Relaxed structures: Mo3Rh5

In Mo3Rh5, one Mo atom in 12 (site 3 of 3) was replaced by Mn, Ta or W. All runs used one cell of 32 atoms, in which the atoms and the lattice relaxed.

Mo3Rh5 (Amm2), relaxed in HSE06:
{"group": "Amm2", "cell": {"a": 4.342, "b": 5.419, "c": 9.51}, "sites": [["Mo", "2a", 0, 0, 0.505], ["Mo", "2a", 0, 0, 0.9999], ["Mo", "2b", 0.5, 0, 0.335], ["Rh", "2b", 0.5, 0, 0.8358], ["Rh", "4d", 0, 0.2469, 0.7553], ["Rh", "4e", 0.5, 0.2461, 0.0871]]}

Mn substituting for Mo (site 3 of 3) in Mo3Rh5 (Amm2), 1 in 12, spin-polarized, relaxed in r2SCAN:
{"group": "Cmm2", "cell": {"a": 8.742, "b": 10.913, "c": 9.533}, "sites": [["Mn", "2b", 0, 0.5, 0.3296], ["Mo", "2a", 0, 0, 0.3341], ["Mo", "4c", 0.25, 0.25, 0.0054], ["Mo", "4c", 0.25, 0.25, 0.5004], ["Mo", "4d", 0.2478, 0, 0.5038], ["Mo", "4d", 0.25, 0, 0.001], ["Mo", "4e", 0, 0.2511, 0.8338], ["Rh", "2a", 0, 0, 0.8369], ["Rh", "2b", 0, 0.5, 0.8354], ["Rh", "4e", 0, 0.1237, 0.087], ["Rh", "4e", 0, 0.1254, 0.5874], ["Rh", "4e", 0, 0.2479, 0.3363], ["Rh", "4e", 0, 0.3739, 0.5865], ["Rh", "4e", 0, 0.3756, 0.0863], ["Rh", "8f", 0.2496, 0.1237, 0.7555], ["Rh", "8f", 0.2499, 0.3745, 0.257]]}

Mn substituting for Mo (site 3 of 3) in Mo3Rh5 (Amm2), 1 in 12, spin-polarized, relaxed in PBEsol:
{"group": "Cmm2", "cell": {"a": 8.679, "b": 10.857, "c": 9.464}, "sites": [["Mn", "2b", 0, 0.5, 0.332], ["Mo", "2a", 0, 0, 0.3342], ["Mo", "4c", 0.25, 0.25, 0.0059], ["Mo", "4c", 0.25, 0.25, 0.5011], ["Mo", "4d", 0.2473, 0.5, 0.5021], ["Mo", "4d", 0.2499, 0, 0.0011], ["Mo", "4e", 0, 0.2507, 0.8338], ["Rh", "2a", 0, 0, 0.836], ["Rh", "2b", 0, 0.5, 0.8358], ["Rh", "4e", 0, 0.1242, 0.0875], ["Rh", "4e", 0, 0.1249, 0.586], ["Rh", "4e", 0, 0.2489, 0.3358], ["Rh", "4e", 0, 0.3743, 0.5861], ["Rh", "4e", 0, 0.376, 0.0882], ["Rh", "8f", 0.2481, 0.3756, 0.257], ["Rh", "8f", 0.2498, 0.124, 0.7551]]}

Mn substituting for Mo (site 3 of 3) in Mo3Rh5 (Amm2), 1 in 12, spin-polarized, relaxed in r2SCAN+rVV10:
{"group": "Cmm2", "cell": {"a": 8.719, "b": 10.881, "c": 9.503}, "sites": [["Mn", "2b", 0, 0.5, 0.3299], ["Mo", "2a", 0, 0, 0.3341], ["Mo", "4c", 0.25, 0.25, 0.0055], ["Mo", "4c", 0.25, 0.25, 0.5005], ["Mo", "4d", 0.2482, 0, 0.5037], ["Mo", "4d", 0.25, 0, 0.0012], ["Mo", "4e", 0, 0.2511, 0.8338], ["Rh", "2a", 0, 0, 0.8367], ["Rh", "2b", 0, 0.5, 0.8354], ["Rh", "4e", 0, 0.1238, 0.0871], ["Rh", "4e", 0, 0.1254, 0.5874], ["Rh", "4e", 0, 0.2481, 0.3362], ["Rh", "4e", 0, 0.374, 0.5864], ["Rh", "4e", 0, 0.3757, 0.0866], ["Rh", "8f", 0.2497, 0.1237, 0.7554], ["Rh", "8f", 0.2497, 0.3745, 0.2569]]}

Mn substituting for Mo (site 3 of 3) in Mo3Rh5 (Amm2), 1 in 12, spin-polarized, relaxed in HSE06:
{"group": "Cmm2", "cell": {"a": 8.7, "b": 10.845, "c": 9.499}, "sites": [["Mn", "2b", 0, 0.5, 0.3308], ["Mo", "2a", 0, 0, 0.3339], ["Mo", "4c", 0.25, 0.25, 0.005], ["Mo", "4c", 0.25, 0.25, 0.4998], ["Mo", "4d", 0.2456, 0, 0.5048], ["Mo", "4d", 0.2496, 0.5, 0.0013], ["Mo", "4e", 0, 0.2512, 0.8341], ["Rh", "2a", 0, 0, 0.8373], ["Rh", "2b", 0, 0.5, 0.8352], ["Rh", "4e", 0, 0.1229, 0.0862], ["Rh", "4e", 0, 0.1261, 0.5876], ["Rh", "4e", 0, 0.2479, 0.3365], ["Rh", "4e", 0, 0.373, 0.5874], ["Rh", "4e", 0, 0.3758, 0.0852], ["Rh", "8f", 0.2482, 0.127, 0.2566], ["Rh", "8f", 0.2494, 0.1228, 0.7557]]}

Ta substituting for Mo (site 3 of 3) in Mo3Rh5 (Amm2), 1 in 12, relaxed in r2SCAN:
{"group": "Cmm2", "cell": {"a": 8.77, "b": 10.919, "c": 9.563}, "sites": [["Mo", "2a", 0, 0, 0.334], ["Mo", "4c", 0.25, 0.25, 0.0051], ["Mo", "4c", 0.25, 0.25, 0.5001], ["Mo", "4d", 0.2436, 0, 0.5079], ["Mo", "4d", 0.2497, 0.5, 0.0004], ["Mo", "4e", 0, 0.2503, 0.8346], ["Rh", "2a", 0, 0, 0.8367], ["Rh", "2b", 0, 0.5, 0.8349], ["Rh", "4e", 0, 0.1236, 0.0862], ["Rh", "4e", 0, 0.1271, 0.5888], ["Rh", "4e", 0, 0.249, 0.3363], ["Rh", "4e", 0, 0.3741, 0.586], ["Rh", "4e", 0, 0.3758, 0.085], ["Rh", "8f", 0.2493, 0.1268, 0.255], ["Rh", "8f", 0.2499, 0.3758, 0.756], ["Ta", "2b", 0, 0.5, 0.3319]]}

Ta substituting for Mo (site 3 of 3) in Mo3Rh5 (Amm2), 1 in 12, relaxed in PBEsol:
{"group": "Cmm2", "cell": {"a": 8.732, "b": 10.869, "c": 9.5}, "sites": [["Mo", "2a", 0, 0, 0.3336], ["Mo", "4c", 0.25, 0.25, 0.0055], ["Mo", "4c", 0.25, 0.25, 0.5007], ["Mo", "4d", 0.2444, 0, 0.5081], ["Mo", "4d", 0.2497, 0.5, 0.0009], ["Mo", "4e", 0, 0.2503, 0.8342], ["Rh", "2a", 0, 0, 0.8364], ["Rh", "2b", 0, 0.5, 0.8349], ["Rh", "4e", 0, 0.1239, 0.0859], ["Rh", "4e", 0, 0.1266, 0.5882], ["Rh", "4e", 0, 0.2489, 0.3361], ["Rh", "4e", 0, 0.3743, 0.5862], ["Rh", "4e", 0, 0.3754, 0.0847], ["Rh", "8f", 0.2491, 0.1266, 0.2551], ["Rh", "8f", 0.2499, 0.1245, 0.756], ["Ta", "2b", 0, 0.5, 0.3319]]}

Ta substituting for Mo (site 3 of 3) in Mo3Rh5 (Amm2), 1 in 12, relaxed in r2SCAN+rVV10:
{"group": "Cmm2", "cell": {"a": 8.749, "b": 10.887, "c": 9.532}, "sites": [["Mo", "2a", 0, 0, 0.3339], ["Mo", "4c", 0.25, 0.25, 0.0052], ["Mo", "4c", 0.25, 0.25, 0.5003], ["Mo", "4d", 0.2438, 0, 0.5079], ["Mo", "4d", 0.2497, 0.5, 0.0006], ["Mo", "4e", 0, 0.2503, 0.8345], ["Rh", "2a", 0, 0, 0.8365], ["Rh", "2b", 0, 0.5, 0.8348], ["Rh", "4e", 0, 0.1236, 0.0862], ["Rh", "4e", 0, 0.1271, 0.5888], ["Rh", "4e", 0, 0.249, 0.3361], ["Rh", "4e", 0, 0.3741, 0.5861], ["Rh", "4e", 0, 0.3758, 0.0851], ["Rh", "8f", 0.2493, 0.1268, 0.2549], ["Rh", "8f", 0.25, 0.3758, 0.7559], ["Ta", "2b", 0, 0.5, 0.3319]]}

Ta substituting for Mo (site 3 of 3) in Mo3Rh5 (Amm2), 1 in 12, relaxed in HSE06:
{"group": "Cmm2", "cell": {"a": 8.708, "b": 10.843, "c": 9.531}, "sites": [["Mo", "2a", 0, 0, 0.3349], ["Mo", "4c", 0.25, 0.25, 0.0046], ["Mo", "4c", 0.25, 0.25, 0.5001], ["Mo", "4d", 0.2423, 0, 0.5073], ["Mo", "4d", 0.2496, 0.5, 0.0007], ["Mo", "4e", 0, 0.2503, 0.8348], ["Rh", "2a", 0, 0, 0.8372], ["Rh", "2b", 0, 0.5, 0.8351], ["Rh", "4e", 0, 0.1228, 0.0859], ["Rh", "4e", 0, 0.1282, 0.5895], ["Rh", "4e", 0, 0.2492, 0.3364], ["Rh", "4e", 0, 0.3733, 0.5862], ["Rh", "4e", 0, 0.3765, 0.0847], ["Rh", "8f", 0.2494, 0.128, 0.2544], ["Rh", "8f", 0.25, 0.123, 0.756], ["Ta", "2b", 0, 0.5, 0.3324]]}

W substituting for Mo (site 3 of 3) in Mo3Rh5 (Amm2), 1 in 12, relaxed in r2SCAN:
{"group": "Cmm2", "cell": {"a": 8.747, "b": 10.915, "c": 9.552}, "sites": [["Mo", "2a", 0, 0, 0.3347], ["Mo", "4c", 0.25, 0.25, 0.0052], ["Mo", "4c", 0.25, 0.25, 0.5005], ["Mo", "4d", 0.2487, 0, 0.5057], ["Mo", "4d", 0.2499, 0, 0.9999], ["Mo", "4e", 0, 0.25, 0.8346], ["Rh", "2a", 0, 0, 0.8358], ["Rh", "2b", 0, 0.5, 0.8356], ["Rh", "4e", 0, 0.1238, 0.087], ["Rh", "4e", 0, 0.1266, 0.5874], ["Rh", "4e", 0, 0.2504, 0.3359], ["Rh", "4e", 0, 0.3741, 0.5862], ["Rh", "4e", 0, 0.3764, 0.087], ["Rh", "8f", 0.2498, 0.3741, 0.2554], ["Rh", "8f", 0.2498, 0.3757, 0.7554], ["W", "2b", 0, 0.5, 0.3337]]}

W substituting for Mo (site 3 of 3) in Mo3Rh5 (Amm2), 1 in 12, relaxed in PBEsol:
{"group": "Cmm2", "cell": {"a": 8.71, "b": 10.864, "c": 9.491}, "sites": [["Mo", "2a", 0, 0, 0.3342], ["Mo", "4c", 0.25, 0.25, 0.0055], ["Mo", "4c", 0.25, 0.25, 0.501], ["Mo", "4d", 0.2487, 0, 0.5061], ["Mo", "4d", 0.2499, 0, 0.0005], ["Mo", "4e", 0, 0.25, 0.8342], ["Rh", "2a", 0, 0, 0.8356], ["Rh", "2b", 0, 0.5, 0.8354], ["Rh", "4e", 0, 0.1242, 0.0867], ["Rh", "4e", 0, 0.1262, 0.5871], ["Rh", "4e", 0, 0.2502, 0.3357], ["Rh", "4e", 0, 0.3744, 0.5861], ["Rh", "4e", 0, 0.3759, 0.0867], ["Rh", "8f", 0.2499, 0.3754, 0.7555], ["Rh", "8f", 0.2499, 0.3743, 0.2554], ["W", "2b", 0, 0.5, 0.3335]]}

W substituting for Mo (site 3 of 3) in Mo3Rh5 (Amm2), 1 in 12, relaxed in r2SCAN+rVV10:
{"group": "Cmm2", "cell": {"a": 8.726, "b": 10.883, "c": 9.522}, "sites": [["Mo", "2a", 0, 0, 0.3346], ["Mo", "4c", 0.25, 0.25, 0.0052], ["Mo", "4c", 0.25, 0.25, 0.5006], ["Mo", "4d", 0.2487, 0, 0.5058], ["Mo", "4d", 0.2499, 0, 0.0001], ["Mo", "4e", 0, 0.25, 0.8346], ["Rh", "2a", 0, 0, 0.8356], ["Rh", "2b", 0, 0.5, 0.8354], ["Rh", "4e", 0, 0.1239, 0.087], ["Rh", "4e", 0, 0.1265, 0.5875], ["Rh", "4e", 0, 0.2503, 0.3358], ["Rh", "4e", 0, 0.3741, 0.5863], ["Rh", "4e", 0, 0.3763, 0.0871], ["Rh", "8f", 0.2498, 0.3757, 0.7553], ["Rh", "8f", 0.2498, 0.3741, 0.2553], ["W", "2b", 0, 0.5, 0.3337]]}

W substituting for Mo (site 3 of 3) in Mo3Rh5 (Amm2), 1 in 12, relaxed in HSE06:
{"group": "Cmm2", "cell": {"a": 8.688, "b": 10.841, "c": 9.512}, "sites": [["Mo", "2a", 0, 0, 0.3351], ["Mo", "4c", 0.25, 0.25, 0.005], ["Mo", "4c", 0.25, 0.25, 0.5003], ["Mo", "4d", 0.248, 0, 0.5058], ["Mo", "4d", 0.2499, 0, 0.9998], ["Mo", "4e", 0, 0.25, 0.835], ["Rh", "2a", 0, 0, 0.8359], ["Rh", "2b", 0, 0.5, 0.8356], ["Rh", "4e", 0, 0.123, 0.0869], ["Rh", "4e", 0, 0.1275, 0.5877], ["Rh", "4e", 0, 0.2503, 0.336], ["Rh", "4e", 0, 0.3733, 0.5862], ["Rh", "4e", 0, 0.3771, 0.0869], ["Rh", "8f", 0.2498, 0.3732, 0.2552], ["Rh", "8f", 0.2498, 0.3765, 0.7554], ["W", "2b", 0, 0.5, 0.3339]]}
